Relaxed structures: amorphous Hf73Sc27 oxide

A learned potential made each cell by melting and quenching, and DFT then relaxed it at 0 K.

A cell of the glass, with its volume free (Hf26O67Sc10), relaxed in r2SCAN+rVV10:
103
Lattice="10.8861 0 0 0 10.8861 0 0 0 10.8861" pbc="T T T"
Sc 10.104 5.912 0.035
O 1.287 9.528 0.037
O 5.617 3.833 0.286
O 0.113 3.888 0.326
O 1.214 6.535 0.315
Hf 7.631 8.469 0.403
Hf 2.18 0.395 0.516
Sc 5.337 10.831 0.611
O 8.393 4.767 0.662
Hf 7.536 3.031 0.939
O 5.73 8.928 1.003
O 6.309 6.575 1.143
O 8.998 7.252 1.17
O 8.15 10.217 1.323
O 3.149 7.66 1.727
O 2.565 3.838 1.874
O 3.577 10.86 1.942
O 1.085 1.165 1.97
O 6.225 1.229 2.003
Hf 2.109 5.763 2.004
O 9.058 2.135 2.071
Sc 0.213 3.08 2.129
Sc 4.602 3.746 2.102
Sc 7.872 5.908 2.301
O 0.079 5.249 2.495
Hf 5.095 7.698 2.523
O 6.719 4.056 2.611
O 4.226 5.602 2.82
Hf 8.445 0.375 2.954
Hf 4.758 0.619 3.439
O 5.455 9.607 3.459
O 6.814 7.22 3.578
O 10.204 10.587 3.635
O 4.987 2.659 3.966
O 1.873 6.175 4.015
Hf 1.096 0.674 4.099
O 0.697 2.745 4.079
O 8.581 5.025 4.082
O 9.443 7.549 4.294
Hf 10.724 5.987 4.37
O 7.874 1.743 4.48
Hf 7.052 3.56 4.54
O 3.045 0.983 4.595
O 4.327 7.655 4.551
Hf 3.704 5.706 4.867
O 7.972 10.087 4.856
O 1.263 9.645 5.109
Sc 7.751 6.519 5.238
Hf 10.097 9.183 5.247
O 5.782 5.146 5.309
O 5.373 0.292 5.425
O 2.931 3.823 5.431
Hf 5.598 8.989 5.429
O 0.338 1.164 5.91
O 10.67 4.77 5.881
Hf 4.073 2.148 6.013
Hf 7.274 0.683 6.135
Hf 1.003 3.207 6.073
O 0.433 7.44 6.067
O 6.09 2.567 6.275
O 7.965 4.084 6.511
O 6.659 7.639 6.453
O 3.076 6.533 6.559
Hf 2.147 8.452 6.66
O 4.091 9.186 6.851
O 8.861 6.619 6.957
O 9.496 9.384 7.129
O 2.343 2.066 7.324
Hf 6.055 4.508 7.258
O 6.709 9.898 7.355
Sc 10.701 6.172 7.64
O 8.262 1.41 7.686
O 4.284 3.684 7.705
O 1.402 4.786 7.822
Sc 0.699 0.772 7.87
O 4.546 1.041 7.882
O 10.668 2.686 7.877
O 1.327 9.76 7.932
Hf 8.072 8.14 7.97
O 5.183 6.011 8.24
Hf 8.705 3.353 8.289
Hf 3.178 5.695 8.464
Hf 4.981 10.142 8.473
O 2.089 7.438 8.692
O 7.081 4.43 8.978
Hf 3.548 2.357 9.141
O 9.959 4.774 9.083
O 10.091 7.31 9.218
O 10.343 0.271 9.347
Hf 0.805 3.584 9.436
Sc 10.779 9.218 9.382
Sc 8.368 0.417 9.472
O 7.032 7.362 9.59
O 8.626 9.296 9.699
O 1.665 1.648 9.754
O 2.765 4.091 9.792
O 6.36 10.806 9.824
O 8.307 2.334 10.102
O 3.823 9.636 10.056
Hf 5.935 5.716 10.221
O 3.979 6.385 10.342
Hf 2.676 7.978 10.673
O 3.988 1.37 10.788

A cell of the glass, with its volume free (Hf26O67Sc10), relaxed in r2SCAN+rVV10:
103
Lattice="10.807 0 0 0 10.807 0 0 0 10.807" pbc="T T T"
Sc 5.223 10.147 0.1
Hf 7.765 8.107 0.184
O 5.276 3.83 0.372
O 2.607 3.177 0.47
O 3.593 0.563 0.702
Sc 10.765 9.428 0.654
O 5.938 1.37 0.77
O 10.279 4.674 0.862
O 7.24 9.946 0.857
Hf 7.979 0.84 1.411
O 1.461 5.951 1.369
O 8.093 3.216 1.504
O 9.582 7.933 1.523
Hf 6.661 4.853 1.553
O 9.84 0.189 1.709
Hf 4.263 2.42 1.653
Sc 1.221 3.962 1.833
O 4.493 9.165 1.798
O 1.574 1.048 1.865
O 6.992 7.56 1.974
O 1.447 9.024 2.152
O 5.203 5.828 2.53
Hf 3.059 10.339 2.746
O 5.674 3.342 2.837
O 10.655 3.007 2.949
O 2.987 3.776 2.911
Hf 1.326 7.194 2.925
Hf 5.244 7.82 3.093
O 7.863 5.452 3.2
Hf 8.644 7.333 3.212
O 7.276 0.525 3.271
O 4.299 1.121 3.268
Sc 0.201 1.053 3.441
O 3.21 6.909 3.405
Hf 9.175 4.035 3.743
O 10.374 6.044 3.69
Hf 4.199 4.882 4.055
Hf 6.015 1.817 4.214
O 6.992 8.27 4.34
O 3.971 9.171 4.272
O 1.75 0.004 4.403
O 7.765 2.846 4.583
O 9.798 10.788 4.584
O 9.468 8.286 4.811
Sc 7.999 10.086 4.878
O 5.146 6.676 5.032
O 1.298 7.783 4.963
O 0.627 2.115 5.349
O 4.965 3.378 5.293
O 2.967 5.618 5.514
Hf 3.301 7.732 5.579
Sc 0.241 9.495 5.601
O 6.544 0.488 5.678
O 9.573 4.245 5.679
Sc 10.38 6.518 5.885
Hf 2.104 0.997 6.287
Hf 6.634 7.244 6.309
Sc 7.831 3.241 6.59
O 4.078 0.972 6.712
O 7.053 4.997 6.829
O 4.92 8.593 6.839
O 1.925 9.896 6.829
Hf 0.21 3.233 6.914
O 2.431 3.208 6.913
O 8.617 6.854 6.945
O 7.408 9.196 6.924
O 0.542 5.236 7.016
Hf 4.445 3.024 7.23
Hf 5.621 10.478 7.233
O 0.081 8.059 7.283
O 9.859 10.418 7.288
Sc 2.415 5.361 7.394
O 6.308 2.259 7.582
O 2.839 7.339 7.672
O 9.35 2.418 7.788
O 0.979 1.483 7.971
Hf 9.125 8.65 7.997
O 4.282 4.867 8.146
O 6.289 6.885 8.247
Sc 1.753 8.924 8.636
Hf 7.851 5.644 8.718
Hf 10.003 0.752 8.933
Hf 4.55 7.584 9.017
O 5.958 0.186 9.103
O 9.77 4.86 9.157
O 4.212 2.499 9.259
O 7.439 3.772 9.401
O 3.609 9.322 9.407
O 1.778 5.081 9.452
O 8.982 7.246 9.513
Hf 6.24 2.158 9.679
O 9.238 9.712 9.808
O 0.911 10.536 9.905
Hf 3.67 4.53 10.05
O 6.015 8.439 10.123
O 8.328 1.483 10.178
O 0.791 7.944 10.178
Hf 0.264 6.032 10.333
O 0.049 2.224 10.379
Hf 9.214 3.414 10.508
O 4.103 6.374 10.473
Hf 1.876 1.305 10.696
O 7.352 5.918 10.799

A cell of the glass, with its volume free (Hf26O67Sc10), relaxed in r2SCAN+rVV10:
103
Lattice="10.8017 0 0 0 10.8017 0 0 0 10.8017" pbc="T T T"
Hf 6.924 2.501 0.354
Sc 9.561 0.267 0.549
O 0.474 1.426 0.513
Sc 9.24 5.498 0.553
O 7.598 6.97 0.709
O 0.208 9.606 0.741
O 4.96 3.171 0.872
O 2.576 7.665 0.883
O 5.132 8.272 0.865
O 7.953 9.823 0.949
O 7.617 4.287 1.023
Hf 0.883 3.288 1.299
Hf 3.732 4.662 1.619
O 10.417 7.132 1.613
O 2.915 10.475 1.592
O 6.452 1.303 1.847
O 5.495 5.625 1.752
Hf 4.266 1.238 1.894
O 10.088 4.511 2.126
O 1.82 5.009 2.201
O 2.932 2.748 2.263
Hf 3.535 8.682 2.391
Sc 6.423 7.159 2.505
Sc 9.995 8.93 2.648
O 9.224 0.372 2.754
O 5.248 10.083 2.808
Hf 7.278 10.517 2.883
O 0.625 2.432 3.099
Hf 0.455 6.006 3.302
O 1.921 7.519 3.262
O 7.937 8.537 3.424
Sc 8.381 4.176 3.462
O 4.722 7.457 3.587
O 0.526 10.096 3.663
O 7.235 5.856 3.776
O 4.472 1.656 3.982
O 4.176 4.714 3.962
Sc 2.281 3.173 4.206
Hf 10.68 1.094 4.317
O 10.371 7.761 4.288
O 3.159 9.65 4.275
O 7.104 2.984 4.416
O 9.555 5.491 4.471
O 6.955 0.283 4.754
O 1.135 4.73 4.824
Hf 1.478 8.748 4.808
Sc 4.817 10.618 4.778
O 9.509 2.778 5.005
Hf 8.349 7.096 5.029
Hf 5.23 3.305 5.107
Hf 4.49 6.408 5.244
O 1.453 1.61 5.459
O 2.668 7.202 5.847
O 3.414 3.122 5.902
O 6.21 7.455 5.855
O 9.697 0.357 6.018
Hf 8.013 1.602 5.951
Sc 10.408 4.48 6.091
O 5.624 4.927 6.348
O 8.99 8.133 6.626
O 8.483 5.56 6.728
O 0.89 9.273 6.667
O 5.008 10.1 6.675
O 6.219 2.367 6.812
Hf 2.201 2.264 7.262
O 0.354 6.101 7.395
O 7.665 0.125 7.478
Sc 5.697 8.393 7.569
Hf 9.546 9.836 7.612
O 8.612 2.844 7.731
O 0.419 3.369 7.656
Hf 7.144 4.283 7.683
Hf 1.772 7.754 7.696
O 3.855 7.782 7.982
Hf 5.741 0.607 8.066
O 3.9 1.551 8.125
O 2.871 3.92 8.322
Hf 9.325 6.801 8.284
O 10.744 8.363 8.775
O 1.299 1.273 8.856
O 8.21 8.465 8.948
Hf 10.171 2.197 9.092
Sc 1.249 4.788 9.129
O 5.687 9.717 9.229
O 9.832 0.161 9.258
O 5.965 3.971 9.334
O 8.03 5.425 9.259
O 2.035 6.635 9.435
O 5.889 7.138 9.378
O 2.278 9.154 9.614
Hf 4.056 2.978 9.677
O 5.889 1.568 9.789
O 10.41 6.255 9.978
Hf 3.86 7.55 10.044
O 10.614 3.784 10.316
Hf 1.874 0.123 10.55
O 4.183 5.577 10.526
Hf 6.926 8.694 10.45
O 8.729 1.958 10.633
Hf 6.257 5.556 10.641
O 3.453 1.324 10.735
Hf 0.746 7.821 10.704
O 2.412 3.842 10.799
